Relaxed surfaces of Ag13Zn2 (C2/m)

Miller indices refer to the conventional cell with roughly a = 9.5 Å, b = 8.6 Å, c = 7.0 Å, beta = 119.5°. A slab's termination, or an adsorbate's site, needn't be the most stable one. Unless it was free, the lattice is the bulk crystal's, which may come from another functional.

A (20-3) slab (52 Ag and 8 Zn atoms), relaxed in r2SCAN:
60
Lattice="8.6143 0 0 -4.3071 12.4533 0 0 0 21.5137" pbc="T T F"
Ag 4.304 0.82 7.244
Ag -0.001 3.293 7.235
Ag 2.889 3.357 7.224
Ag 5.721 3.357 7.227
Ag 1.449 5.822 7.249
Ag 2.902 8.295 7.218
Ag 5.711 8.297 7.219
Ag -1.476 10.775 7.233
Ag 1.475 10.775 7.238
Ag 1.413 0.814 7.27
Ag 7.2 0.817 7.273
Ag -1.45 5.822 7.253
Zn 4.304 5.79 7.334
Ag -0.001 8.278 7.261
Zn 4.308 10.764 7.329
Zn 0.002 1.679 9.596
Ag 2.859 1.669 9.601
Ag 5.75 1.669 9.602
Ag -1.407 4.146 9.583
Ag 1.404 4.149 9.585
Ag 4.305 4.137 9.61
Zn -0.005 6.611 9.577
Ag 2.853 6.634 9.585
Ag 5.757 6.632 9.582
Ag -1.419 9.103 9.604
Ag 1.415 9.105 9.608
Ag 4.306 9.144 9.592
Ag -2.887 11.645 9.582
Ag -0.003 11.586 9.587
Ag 2.887 11.645 9.584
Ag 0.002 0.017 11.903
Ag 2.903 0.005 11.929
Ag 5.714 0.007 11.931
Ag 1.448 2.484 11.913
Zn 4.305 2.475 11.918
Ag 7.171 2.484 11.912
Ag 0.003 5.02 11.927
Ag 2.887 4.962 11.931
Ag 5.727 4.962 11.93
Ag -1.415 7.501 11.906
Ag 1.419 7.503 11.91
Ag 4.309 7.463 11.922
Ag -2.853 9.972 11.928
Zn 0.005 9.996 11.936
Ag 2.857 9.975 11.931
Ag 2.894 3.339 14.244
Ag 5.721 3.337 14.24
Zn 4.306 5.843 14.184
Zn 4.31 10.817 14.18
Ag 1.418 0.796 14.289
Ag 7.2 0.796 14.287
Ag 4.308 0.86 14.278
Ag 0.003 3.334 14.27
Ag -1.475 5.832 14.276
Ag 1.476 5.832 14.281
Ag 0.001 8.329 14.253
Ag 2.903 8.31 14.295
Ag 5.713 8.312 14.296
Ag -1.449 10.784 14.265
Ag 1.45 10.785 14.261

A (20-3) slab with H2O added as an adsorbate (52 Ag, 2 H, 1 O and 8 Zn atoms), relaxed in r2SCAN with the first 30 atoms held:
63
Lattice="8.6143 0 0 -4.3071 12.4533 0 0 0 21.5137" pbc="T T F"
Ag 1.413 0.814 6.02
Ag 4.304 0.82 5.994
Ag 7.2 0.817 6.023
Ag -0.001 3.293 5.985
Ag 2.889 3.357 5.974
Ag 5.721 3.357 5.977
Ag -1.45 5.822 6.003
Ag 1.449 5.822 5.999
Ag -0.001 8.278 6.011
Ag 2.902 8.295 5.968
Ag 5.711 8.297 5.969
Ag -1.476 10.775 5.983
Ag 1.475 10.775 5.988
Zn 4.304 5.79 6.084
Zn 4.308 10.764 6.079
Zn 0.002 1.679 8.346
Ag -1.407 4.146 8.333
Ag 1.404 4.149 8.335
Zn -0.005 6.611 8.327
Ag 2.853 6.634 8.335
Ag 5.757 6.632 8.332
Ag 4.306 9.144 8.342
Ag -2.887 11.645 8.332
Ag -0.003 11.586 8.337
Ag 2.887 11.645 8.334
Ag 2.859 1.669 8.351
Ag 5.75 1.669 8.352
Ag 4.305 4.137 8.36
Ag -1.419 9.103 8.354
Ag 1.415 9.105 8.358
Ag 1.427 2.439 10.678
Zn 4.283 2.426 10.705
Ag 7.155 2.436 10.683
Ag 2.873 4.917 10.723
Ag 5.708 4.919 10.726
Ag -0.019 4.97 10.694
Ag 4.287 7.403 10.732
Ag -1.433 7.464 10.682
Ag 1.39 7.459 10.67
Ag -2.871 9.937 10.699
Zn -0.03 9.947 10.732
Ag 2.838 9.932 10.703
Ag -1.423 12.419 10.706
Ag 1.389 12.421 10.706
Ag 4.293 12.424 10.688
Ag 2.861 3.277 13.028
Ag 5.703 3.277 13.02
Ag 1.44 5.791 13.046
Ag -0.022 8.28 13.05
Ag 1.427 10.745 13.049
Zn 4.288 10.788 12.982
Ag 1.396 0.754 13.082
Ag 4.282 0.816 13.072
Ag 7.178 0.753 13.082
Ag -0.018 3.286 13.057
Ag -1.487 5.785 13.057
Zn 4.288 5.802 13.093
Ag 2.867 8.274 13.069
Ag 5.695 8.28 13.073
Ag -1.474 10.742 13.057
O 4.222 5.608 15.373
H 4.321 4.659 15.535
H 3.311 5.814 15.622

A (20-3) slab with H2O added as an adsorbate (52 Ag, 2 H, 1 O and 8 Zn atoms), relaxed in r2SCAN with the first 30 atoms held:
63
Lattice="8.6143 0 0 -4.3071 12.4533 0 0 0 21.5137" pbc="T T F"
Ag 1.413 0.814 6.02
Ag 4.304 0.82 5.994
Ag 7.2 0.817 6.023
Ag -0.001 3.293 5.985
Ag 2.889 3.357 5.974
Ag 5.721 3.357 5.977
Ag -1.45 5.822 6.003
Ag 1.449 5.822 5.999
Ag -0.001 8.278 6.011
Ag 2.902 8.295 5.968
Ag 5.711 8.297 5.969
Ag -1.476 10.775 5.983
Ag 1.475 10.775 5.988
Zn 4.304 5.79 6.084
Zn 4.308 10.764 6.079
Zn 0.002 1.679 8.346
Ag -1.407 4.146 8.333
Ag 1.404 4.149 8.335
Zn -0.005 6.611 8.327
Ag 2.853 6.634 8.335
Ag 5.757 6.632 8.332
Ag 4.306 9.144 8.342
Ag -2.887 11.645 8.332
Ag -0.003 11.586 8.337
Ag 2.887 11.645 8.334
Ag 2.859 1.669 8.351
Ag 5.75 1.669 8.352
Ag 4.305 4.137 8.36
Ag -1.419 9.103 8.354
Ag 1.415 9.105 8.358
Ag 1.432 2.443 10.681
Zn 4.28 2.438 10.712
Ag 7.149 2.44 10.688
Ag 2.862 4.926 10.732
Ag 5.712 4.913 10.693
Ag -0.01 4.977 10.723
Ag 4.294 7.415 10.707
Ag -1.433 7.46 10.675
Ag 1.398 7.453 10.694
Ag -2.868 9.935 10.707
Ag 2.838 9.935 10.702
Zn -0.026 9.951 10.717
Ag -1.424 12.419 10.704
Ag 1.391 12.422 10.706
Ag 4.293 12.429 10.686
Ag -0.024 3.279 13.046
Ag 2.87 3.289 13.042
Ag 5.701 3.305 13.042
Zn 4.298 5.79 12.986
Ag -0.032 8.3 13.021
Zn 4.291 10.797 12.983
Ag 1.398 0.763 13.079
Ag 4.285 0.822 13.061
Ag 7.175 0.758 13.08
Ag -1.515 5.794 13.054
Ag 1.468 5.792 13.117
Ag 2.885 8.287 13.067
Ag 5.695 8.271 13.089
Ag 1.428 10.747 13.051
Ag -1.478 10.75 13.063
O 1.045 5.916 15.669
H 0.587 6.762 15.741
H 0.349 5.257 15.774

A (20-3) slab with NH3 added as an adsorbate (52 Ag, 3 H, 1 N and 8 Zn atoms), relaxed in r2SCAN with the first 30 atoms held:
64
Lattice="8.6143 0 0 -4.3071 12.4533 0 0 0 21.5137" pbc="T T F"
Ag 1.413 0.814 6.02
Ag 4.304 0.82 5.994
Ag 7.2 0.817 6.023
Ag -0.001 3.293 5.985
Ag 2.889 3.357 5.974
Ag 5.721 3.357 5.977
Ag -1.45 5.822 6.003
Ag 1.449 5.822 5.999
Ag -0.001 8.278 6.011
Ag 2.902 8.295 5.968
Ag 5.711 8.297 5.969
Ag -1.476 10.775 5.983
Ag 1.475 10.775 5.988
Zn 4.304 5.79 6.084
Zn 4.308 10.764 6.079
Zn 0.002 1.679 8.346
Ag -1.407 4.146 8.333
Ag 1.404 4.149 8.335
Zn -0.005 6.611 8.327
Ag 2.853 6.634 8.335
Ag 5.757 6.632 8.332
Ag 4.306 9.144 8.342
Ag -2.887 11.645 8.332
Ag -0.003 11.586 8.337
Ag 2.887 11.645 8.334
Ag 2.859 1.669 8.351
Ag 5.75 1.669 8.352
Ag 4.305 4.137 8.36
Ag -1.419 9.103 8.354
Ag 1.415 9.105 8.358
Ag 1.428 2.441 10.675
Zn 4.287 2.427 10.701
Ag 7.161 2.438 10.676
Ag 2.88 4.922 10.738
Ag 5.707 4.924 10.736
Ag -0.015 4.972 10.682
Ag 4.291 7.399 10.747
Ag -1.428 7.47 10.676
Ag 1.393 7.465 10.672
Ag -2.868 9.943 10.693
Ag 2.841 9.938 10.697
Zn -0.026 9.95 10.733
Ag -1.42 12.423 10.706
Ag 1.392 12.426 10.706
Ag 4.296 12.426 10.69
Ag 2.863 3.271 13.022
Ag 5.714 3.269 13.012
Ag -1.471 5.793 13.039
Ag 1.437 5.797 13.04
Ag 1.429 10.753 13.049
Zn 4.294 10.788 12.987
Ag 1.399 0.757 13.083
Ag 4.286 0.817 13.073
Ag 7.184 0.754 13.084
Ag -0.015 3.291 13.054
Zn 4.281 5.792 13.137
Ag -0.019 8.287 13.055
Ag 2.867 8.292 13.06
Ag 5.706 8.295 13.062
Ag -1.469 10.75 13.06
N 4.298 5.723 15.317
H 4.342 4.765 15.647
H 3.455 6.151 15.691
H 5.1 6.225 15.687

A (20-3) slab with NH3 added as an adsorbate (52 Ag, 3 H, 1 N and 8 Zn atoms), relaxed in r2SCAN with the first 30 atoms held:
64
Lattice="8.6143 0 0 -4.3071 12.4533 0 0 0 21.5137" pbc="T T F"
Ag 1.413 0.814 6.02
Ag 4.304 0.82 5.994
Ag 7.2 0.817 6.023
Ag -0.001 3.293 5.985
Ag 2.889 3.357 5.974
Ag 5.721 3.357 5.977
Ag -1.45 5.822 6.003
Ag 1.449 5.822 5.999
Ag -0.001 8.278 6.011
Ag 2.902 8.295 5.968
Ag 5.711 8.297 5.969
Ag -1.476 10.775 5.983
Ag 1.475 10.775 5.988
Zn 4.304 5.79 6.084
Zn 4.308 10.764 6.079
Zn 0.002 1.679 8.346
Ag -1.407 4.146 8.333
Ag 1.404 4.149 8.335
Zn -0.005 6.611 8.327
Ag 2.853 6.634 8.335
Ag 5.757 6.632 8.332
Ag 4.306 9.144 8.342
Ag -2.887 11.645 8.332
Ag -0.003 11.586 8.337
Ag 2.887 11.645 8.334
Ag 2.859 1.669 8.351
Ag 5.75 1.669 8.352
Ag 4.305 4.137 8.36
Ag -1.419 9.103 8.354
Ag 1.415 9.105 8.358
Ag 1.416 2.447 10.713
Zn 4.281 2.43 10.691
Ag 7.162 2.443 10.721
Ag -0.019 4.948 10.748
Ag 2.868 4.917 10.701
Ag 5.713 4.918 10.699
Ag 4.289 7.409 10.714
Ag -1.431 7.46 10.674
Ag 1.391 7.454 10.672
Ag -2.869 9.932 10.706
Zn -0.029 9.937 10.729
Ag 2.838 9.927 10.71
Ag -1.422 12.417 10.697
Ag 1.389 12.416 10.698
Ag 4.293 12.422 10.678
Ag 2.882 3.301 13.025
Ag 5.683 3.303 13.022
Zn 4.283 5.783 13.003
Ag -0.022 8.271 13.048
Zn 4.294 10.782 12.987
Ag 1.407 0.732 13.06
Ag 7.171 0.726 13.06
Ag 4.284 0.82 13.06
Ag -1.519 5.807 13.054
Ag 1.476 5.805 13.058
Ag 2.88 8.273 13.086
Ag 5.69 8.273 13.088
Ag -1.466 10.733 13.057
Ag 1.422 10.734 13.052
Ag -0.019 3.279 13.152
N -0.032 3.255 15.561
H -0.522 2.445 15.921
H 0.915 3.235 15.919
H -0.487 4.085 15.924

A (40-1) slab (52 Ag and 8 Zn atoms), relaxed in r2SCAN:
60
Lattice="8.6143 0 0 -4.3071 12.4967 0 0 0 21.503" pbc="T T F"
Ag 0.003 1.694 7.188
Ag 2.901 1.711 7.237
Ag 5.718 1.71 7.237
Ag -1.442 4.205 7.236
Ag 1.448 4.204 7.235
Ag -1.417 9.102 7.22
Ag 1.423 9.099 7.219
Ag -2.879 11.646 7.219
Ag 2.882 11.648 7.215
Zn 4.312 4.208 7.332
Zn 0.004 6.636 7.344
Ag 2.871 6.625 7.279
Ag 5.752 6.628 7.275
Ag 4.309 9.166 7.272
Ag 0.004 11.693 7.259
Ag 1.453 0.82 9.537
Ag 7.165 0.82 9.535
Zn 4.308 10.844 9.55
Zn 4.31 0.832 9.573
Ag 0.001 3.325 9.594
Ag 2.893 3.318 9.581
Ag 5.726 3.318 9.582
Ag -1.412 5.816 9.645
Ag 1.415 5.817 9.643
Ag 0.002 8.326 9.586
Ag 2.894 8.336 9.619
Ag 5.723 8.337 9.619
Ag -1.452 10.833 9.555
Ag 1.456 10.833 9.555
Ag 4.309 5.838 9.66
Ag 4.305 12.485 11.843
Ag 2.892 0.009 11.86
Ag 5.719 0.01 11.858
Ag 1.414 2.508 11.922
Ag 4.306 2.502 11.909
Ag 7.196 2.508 11.921
Zn -0.003 4.995 11.93
Ag -1.456 7.491 11.948
Ag 1.452 7.49 11.948
Ag -2.894 9.987 11.884
Ag -0.002 9.998 11.917
Ag 2.891 9.986 11.884
Ag 2.854 5.006 11.966
Ag 5.756 5.006 11.968
Zn 4.306 7.479 11.953
Zn -0.005 1.618 14.171
Ag -0.004 6.631 14.244
Ag 4.305 9.157 14.231
Ag -2.871 11.698 14.224
Zn -0.004 11.687 14.159
Ag 2.863 11.696 14.228
Ag 2.859 1.622 14.268
Ag 5.749 1.622 14.267
Ag -1.411 4.117 14.266
Ag 1.406 4.116 14.266
Ag 4.304 4.133 14.315
Ag 2.879 6.678 14.284
Ag 5.732 6.675 14.288
Ag -1.423 9.224 14.284
Ag 1.417 9.222 14.283

A (40-1) slab with H2O added as an adsorbate (52 Ag, 2 H, 1 O and 8 Zn atoms), relaxed in r2SCAN with the first 30 atoms held:
63
Lattice="8.6143 0 0 -4.3071 12.4967 0 0 0 21.503" pbc="T T F"
Ag 0.003 1.694 5.938
Ag 2.901 1.711 5.987
Ag 5.718 1.71 5.987
Ag -1.442 4.205 5.986
Ag 1.448 4.204 5.985
Ag 2.871 6.625 6.029
Ag 5.752 6.628 6.025
Ag -1.417 9.102 5.97
Ag 1.423 9.099 5.969
Ag 4.309 9.166 6.022
Ag -2.879 11.646 5.969
Ag 2.882 11.648 5.965
Ag 0.004 11.693 6.009
Zn 4.312 4.208 6.082
Zn 0.004 6.636 6.094
Ag 1.453 0.82 8.287
Zn 4.31 0.832 8.323
Ag 7.165 0.82 8.285
Ag 0.001 3.325 8.344
Ag 2.893 3.318 8.331
Ag 5.726 3.318 8.332
Ag 0.002 8.326 8.336
Ag -1.452 10.833 8.305
Ag 1.456 10.833 8.305
Zn 4.308 10.844 8.3
Ag -1.412 5.816 8.395
Ag 1.415 5.817 8.393
Ag 4.309 5.838 8.41
Ag 2.894 8.336 8.369
Ag 5.723 8.337 8.369
Ag 2.902 0.062 10.63
Ag 5.728 0.061 10.618
Ag -2.883 10.03 10.642
Ag 2.903 10.03 10.642
Ag 0.008 0.052 10.65
Ag 1.416 2.571 10.727
Ag 4.312 2.559 10.681
Ag 7.208 2.562 10.72
Zn 0.004 5.056 10.723
Ag 2.868 5.06 10.742
Ag 5.759 5.065 10.74
Ag -1.441 7.534 10.722
Ag 1.459 7.536 10.724
Ag 0.011 10.046 10.69
Zn 4.317 7.547 10.75
Ag 2.879 1.677 13.037
Ag 5.747 1.667 13.036
Ag -1.404 4.192 13.038
Ag 4.319 9.222 13.014
Ag -2.845 11.733 12.999
Zn 0.017 11.743 12.952
Ag 2.865 11.739 12.991
Zn 0.02 1.674 13.067
Ag 1.424 4.201 13.055
Ag 4.32 4.186 13.101
Ag 0.013 6.694 13.051
Ag 2.89 6.735 13.082
Ag 5.745 6.746 13.078
Ag -1.409 9.275 13.063
Ag 1.434 9.275 13.058
O -0.077 1.78 15.347
H 7.698 1.36 15.582
H -0.195 2.718 15.552

A (40-1) slab with H2O added as an adsorbate (52 Ag, 2 H, 1 O and 8 Zn atoms), relaxed in r2SCAN with the first 30 atoms held:
63
Lattice="8.6143 0 0 -4.3071 12.4967 0 0 0 21.503" pbc="T T F"
Ag 0.003 1.694 5.938
Ag 2.901 1.711 5.987
Ag 5.718 1.71 5.987
Ag -1.442 4.205 5.986
Ag 1.448 4.204 5.985
Ag 2.871 6.625 6.029
Ag 5.752 6.628 6.025
Ag -1.417 9.102 5.97
Ag 1.423 9.099 5.969
Ag 4.309 9.166 6.022
Ag -2.879 11.646 5.969
Ag 2.882 11.648 5.965
Ag 0.004 11.693 6.009
Zn 4.312 4.208 6.082
Zn 0.004 6.636 6.094
Ag 1.453 0.82 8.287
Zn 4.31 0.832 8.323
Ag 7.165 0.82 8.285
Ag 0.001 3.325 8.344
Ag 2.893 3.318 8.331
Ag 5.726 3.318 8.332
Ag 0.002 8.326 8.336
Ag -1.452 10.833 8.305
Ag 1.456 10.833 8.305
Zn 4.308 10.844 8.3
Ag -1.412 5.816 8.395
Ag 1.415 5.817 8.393
Ag 4.309 5.838 8.41
Ag 2.894 8.336 8.369
Ag 5.723 8.337 8.369
Ag 0.006 0.036 10.622
Ag 2.896 0.055 10.629
Ag 5.728 0.056 10.627
Ag -2.886 10.031 10.636
Ag 4.311 2.547 10.697
Ag 1.42 2.561 10.705
Ag 7.2 2.555 10.704
Zn 0.004 5.032 10.723
Ag 2.859 5.043 10.74
Ag 5.763 5.052 10.749
Ag -1.447 7.529 10.716
Ag 1.459 7.538 10.731
Zn 4.314 7.53 10.739
Ag 0.016 10.038 10.71
Ag 2.888 10.021 10.664
Zn -0.002 11.75 12.936
Zn 0.006 1.666 12.975
Ag 0.004 6.654 13.017
Ag 4.322 9.198 12.992
Ag -2.86 11.731 13.007
Ag 2.88 11.744 12.995
Ag 2.862 1.666 13.054
Ag 5.755 1.656 13.064
Ag -1.404 4.144 13.064
Ag 1.419 4.16 13.073
Ag 4.315 4.168 13.104
Ag 2.892 6.702 13.064
Ag 5.743 6.721 13.079
Ag -1.43 9.259 13.051
Ag 1.417 9.269 13.102
O 1.587 9.007 15.658
H 1.5 8.051 15.758
H 2.527 9.178 15.792

A (40-1) slab with NH3 added as an adsorbate (52 Ag, 3 H, 1 N and 8 Zn atoms), relaxed in r2SCAN with the first 30 atoms held:
64
Lattice="8.6143 0 0 -4.3071 12.4967 0 0 0 21.503" pbc="T T F"
Ag 0.003 1.694 5.938
Ag 2.901 1.711 5.987
Ag 5.718 1.71 5.987
Ag -1.442 4.205 5.986
Ag 1.448 4.204 5.985
Ag 2.871 6.625 6.029
Ag 5.752 6.628 6.025
Ag -1.417 9.102 5.97
Ag 1.423 9.099 5.969
Ag 4.309 9.166 6.022
Ag -2.879 11.646 5.969
Ag 2.882 11.648 5.965
Ag 0.004 11.693 6.009
Zn 4.312 4.208 6.082
Zn 0.004 6.636 6.094
Ag 1.453 0.82 8.287
Zn 4.31 0.832 8.323
Ag 7.165 0.82 8.285
Ag 0.001 3.325 8.344
Ag 2.893 3.318 8.331
Ag 5.726 3.318 8.332
Ag 0.002 8.326 8.336
Ag -1.452 10.833 8.305
Ag 1.456 10.833 8.305
Zn 4.308 10.844 8.3
Ag -1.412 5.816 8.395
Ag 1.415 5.817 8.393
Ag 4.309 5.838 8.41
Ag 2.894 8.336 8.369
Ag 5.723 8.337 8.369
Ag 2.904 0.066 10.621
Ag 5.729 0.063 10.619
Ag -2.883 10.031 10.636
Ag 2.905 10.032 10.638
Ag 0.01 0.063 10.665
Ag 1.41 2.572 10.74
Ag 4.315 2.563 10.671
Ag 7.214 2.563 10.736
Zn 0.005 5.061 10.722
Ag 2.871 5.063 10.738
Ag 5.759 5.069 10.738
Ag -1.439 7.536 10.721
Ag 1.461 7.539 10.723
Ag 0.011 10.048 10.692
Zn 4.318 7.552 10.751
Ag 2.892 1.676 13.021
Ag 5.744 1.672 13.031
Ag -1.404 4.207 13.036
Ag 1.433 4.219 13.048
Ag 4.322 9.23 13.015
Ag -2.833 11.729 12.985
Zn 0.015 11.745 12.953
Ag 2.861 11.734 12.984
Zn 0.006 1.695 13.125
Ag 4.32 4.188 13.101
Ag 0.015 6.704 13.053
Ag 2.894 6.742 13.082
Ag 5.745 6.752 13.077
Ag -1.407 9.274 13.065
Ag 1.435 9.277 13.059
N 0.029 1.709 15.297
H 0.788 2.283 15.649
H 0.148 0.767 15.655
H 7.77 2.08 15.66

A (40-1) slab with NH3 added as an adsorbate (52 Ag, 3 H, 1 N and 8 Zn atoms), relaxed in r2SCAN with the first 30 atoms held:
64
Lattice="8.6143 0 0 -4.3071 12.4967 0 0 0 21.503" pbc="T T F"
Ag 0.003 1.694 5.938
Ag 2.901 1.711 5.987
Ag 5.718 1.71 5.987
Ag -1.442 4.205 5.986
Ag 1.448 4.204 5.985
Ag 2.871 6.625 6.029
Ag 5.752 6.628 6.025
Ag -1.417 9.102 5.97
Ag 1.423 9.099 5.969
Ag 4.309 9.166 6.022
Ag -2.879 11.646 5.969
Ag 2.882 11.648 5.965
Ag 0.004 11.693 6.009
Zn 4.312 4.208 6.082
Zn 0.004 6.636 6.094
Ag 1.453 0.82 8.287
Zn 4.31 0.832 8.323
Ag 7.165 0.82 8.285
Ag 0.001 3.325 8.344
Ag 2.893 3.318 8.331
Ag 5.726 3.318 8.332
Ag 0.002 8.326 8.336
Ag -1.452 10.833 8.305
Ag 1.456 10.833 8.305
Zn 4.308 10.844 8.3
Ag -1.412 5.816 8.395
Ag 1.415 5.817 8.393
Ag 4.309 5.838 8.41
Ag 2.894 8.336 8.369
Ag 5.723 8.337 8.369
Ag 0.006 0.04 10.629
Ag 2.902 0.062 10.625
Ag 5.726 0.059 10.619
Ag -2.884 10.031 10.65
Ag 2.9 10.03 10.649
Ag 1.421 2.567 10.696
Ag 4.313 2.577 10.733
Ag 7.201 2.561 10.692
Zn 0.005 5.051 10.708
Ag -1.44 7.535 10.709
Ag 1.455 7.535 10.709
Zn 4.315 7.544 10.74
Ag 0.009 10.047 10.688
Ag 2.879 5.053 10.771
Ag 5.747 5.059 10.771
Zn 0.01 11.747 12.947
Zn 0.004 1.671 12.971
Ag 2.856 1.66 13.037
Ag 5.772 1.651 13.039
Ag -1.384 4.159 13.028
Ag 1.407 4.174 13.042
Ag 0.011 6.687 13.031
Ag 4.317 9.227 13.023
Ag -2.859 11.74 13.013
Ag 2.878 11.74 13.008
Ag 2.878 6.76 13.059
Ag 5.752 6.772 13.056
Ag -1.408 9.284 13.062
Ag 1.428 9.283 13.056
Ag 4.318 4.199 13.191
N 4.327 4.224 15.596
H 4.434 3.281 15.951
H 3.457 4.599 15.956
H 5.087 4.785 15.962

A (131) slab (52 Ag and 8 Zn atoms), relaxed in r2SCAN:
60
Lattice="7.6169 0 0 2.7709 14.1468 0 0 0 21.4848" pbc="T T F"
Ag 5.943 0.34 7.205
Ag 6.521 3.137 7.246
Ag 1.64 4.054 7.224
Ag 4.357 5.018 7.22
Ag 7.056 5.991 7.217
Ag 2.236 6.923 7.219
Ag 7.6 8.777 7.221
Ag 2.758 9.731 7.224
Ag 5.476 10.658 7.214
Ag 6.026 13.542 7.235
Ag 1.104 1.285 7.254
Zn 3.807 2.197 7.312
Zn 4.908 7.837 7.318
Ag 8.219 11.618 7.27
Ag 3.29 12.566 7.258
Ag 1.113 5.633 9.544
Ag 7.608 0.004 9.565
Ag 2.707 0.959 9.581
Ag 5.451 1.889 9.583
Zn 8.151 2.831 9.583
Ag 3.256 3.75 9.561
Ag 6.008 4.708 9.602
Ag 3.845 6.596 9.598
Ag 6.529 7.537 9.597
Ag 9.259 8.516 9.567
Ag 4.361 9.443 9.56
Ag 7.108 10.397 9.607
Zn 2.233 11.31 9.579
Ag 4.927 12.255 9.588
Ag 7.671 13.176 9.598
Ag 4.368 0.597 11.918
Ag 7.098 1.576 11.888
Ag 2.165 2.518 11.887
Ag 4.897 3.48 11.941
Ag 7.619 4.405 11.883
Ag 2.754 5.363 11.924
Zn 5.476 6.282 11.902
Ag 8.176 7.224 11.902
Ag 3.303 8.154 11.904
Ag 6.019 9.11 11.92
Ag 8.727 10.084 11.887
Ag 3.854 11.005 11.897
Zn 6.548 11.95 11.906
Ag 9.29 12.863 11.878
Ag 4.42 13.817 11.925
Zn 1.102 1.276 14.167
Ag 7.106 5.976 14.239
Zn 2.203 6.916 14.173
Ag 4.906 7.829 14.231
Ag 5.49 10.694 14.227
Ag 8.179 11.642 14.215
Ag 6.027 0.336 14.264
Ag 3.774 2.191 14.266
Ag 6.571 3.122 14.268
Ag 1.653 4.095 14.264
Ag 4.37 5.059 14.261
Ag 7.684 8.773 14.28
Ag 2.755 9.718 14.25
Ag 3.305 12.602 14.271
Ag 6.023 13.529 14.261

A (131) slab with H2O added as an adsorbate (52 Ag, 2 H, 1 O and 8 Zn atoms), relaxed in r2SCAN with the first 30 atoms held:
63
Lattice="7.6169 0 0 2.7709 14.1468 0 0 0 21.4848" pbc="T T F"
Ag 5.943 0.34 5.955
Ag 1.104 1.285 6.004
Ag 6.521 3.137 5.996
Ag 1.64 4.054 5.974
Ag 4.357 5.018 5.97
Ag 7.056 5.991 5.967
Ag 2.236 6.923 5.969
Ag 7.6 8.777 5.971
Ag 2.758 9.731 5.974
Ag 5.476 10.658 5.964
Ag 8.219 11.618 6.02
Ag 3.29 12.566 6.008
Ag 6.026 13.542 5.985
Zn 3.807 2.197 6.062
Zn 4.908 7.837 6.068
Ag 7.608 0.004 8.315
Ag 2.707 0.959 8.331
Ag 5.451 1.889 8.333
Zn 8.151 2.831 8.333
Ag 3.256 3.75 8.311
Ag 1.113 5.633 8.294
Ag 3.845 6.596 8.348
Ag 6.529 7.537 8.347
Ag 9.259 8.516 8.317
Ag 4.361 9.443 8.31
Zn 2.233 11.31 8.329
Ag 4.927 12.255 8.338
Ag 7.671 13.176 8.348
Ag 6.008 4.708 8.352
Ag 7.108 10.397 8.357
Ag 7.095 1.592 10.641
Ag 2.165 2.53 10.629
Ag 7.614 4.414 10.624
Zn 5.467 6.307 10.642
Ag 8.722 10.107 10.627
Ag 3.848 11.021 10.646
Ag 9.284 12.888 10.633
Ag 4.36 0.615 10.672
Ag 4.889 3.493 10.685
Ag 2.738 5.389 10.699
Ag 8.174 7.243 10.664
Ag 3.291 8.166 10.672
Ag 6.009 9.133 10.658
Zn 6.536 11.98 10.677
Ag 4.416 13.834 10.679
Zn 1.107 1.29 12.942
Ag 6.019 0.355 13.025
Ag 3.763 2.208 13.022
Ag 6.567 3.136 13.03
Ag 1.636 4.089 13.003
Ag 4.367 5.067 13.001
Ag 7.084 5.986 12.961
Zn 2.215 6.949 13.042
Ag 4.908 7.854 12.975
Ag 7.667 8.807 13.016
Ag 2.742 9.746 13
Ag 5.478 10.717 12.988
Ag 8.171 11.662 12.966
Ag 3.3 12.627 13.033
Ag 6.013 13.552 13.019
O 2.045 6.876 15.344
H 1.429 6.157 15.537
H 1.575 7.685 15.585

A (131) slab with H2O added as an adsorbate (52 Ag, 2 H, 1 O and 8 Zn atoms), relaxed in r2SCAN with the first 30 atoms held:
63
Lattice="7.6169 0 0 2.7709 14.1468 0 0 0 21.4848" pbc="T T F"
Ag 5.943 0.34 5.955
Ag 1.104 1.285 6.004
Ag 6.521 3.137 5.996
Ag 1.64 4.054 5.974
Ag 4.357 5.018 5.97
Ag 7.056 5.991 5.967
Ag 2.236 6.923 5.969
Ag 7.6 8.777 5.971
Ag 2.758 9.731 5.974
Ag 5.476 10.658 5.964
Ag 8.219 11.618 6.02
Ag 3.29 12.566 6.008
Ag 6.026 13.542 5.985
Zn 3.807 2.197 6.062
Zn 4.908 7.837 6.068
Ag 7.608 0.004 8.315
Ag 2.707 0.959 8.331
Ag 5.451 1.889 8.333
Zn 8.151 2.831 8.333
Ag 3.256 3.75 8.311
Ag 1.113 5.633 8.294
Ag 3.845 6.596 8.348
Ag 6.529 7.537 8.347
Ag 9.259 8.516 8.317
Ag 4.361 9.443 8.31
Zn 2.233 11.31 8.329
Ag 4.927 12.255 8.338
Ag 7.671 13.176 8.348
Ag 6.008 4.708 8.352
Ag 7.108 10.397 8.357
Ag 7.102 1.599 10.621
Ag 7.621 4.427 10.624
Ag 8.729 10.102 10.637
Ag 9.289 12.883 10.625
Ag 4.363 0.626 10.68
Ag 2.179 2.534 10.665
Ag 4.892 3.492 10.7
Ag 2.75 5.385 10.669
Zn 5.479 6.312 10.651
Ag 8.174 7.247 10.655
Ag 3.307 8.172 10.656
Ag 6.02 9.131 10.674
Ag 3.854 11.019 10.654
Zn 6.544 11.978 10.67
Ag 4.418 13.833 10.676
Zn 1.096 1.29 12.925
Zn 2.212 6.96 12.941
Ag 6.043 0.352 12.998
Ag 6.601 3.147 13.002
Ag 1.659 4.146 13.01
Ag 4.381 5.105 12.988
Ag 7.105 6.005 12.993
Ag 4.906 7.868 12.997
Ag 7.689 8.798 13.047
Ag 2.753 9.739 13.014
Ag 5.494 10.715 12.993
Ag 8.183 11.665 12.967
Ag 3.313 12.619 13.035
Ag 6.023 13.544 13.003
Ag 3.767 2.216 13.069
O 4.177 2.35 15.625
H 4.648 3.19 15.692
H 4.858 1.68 15.756
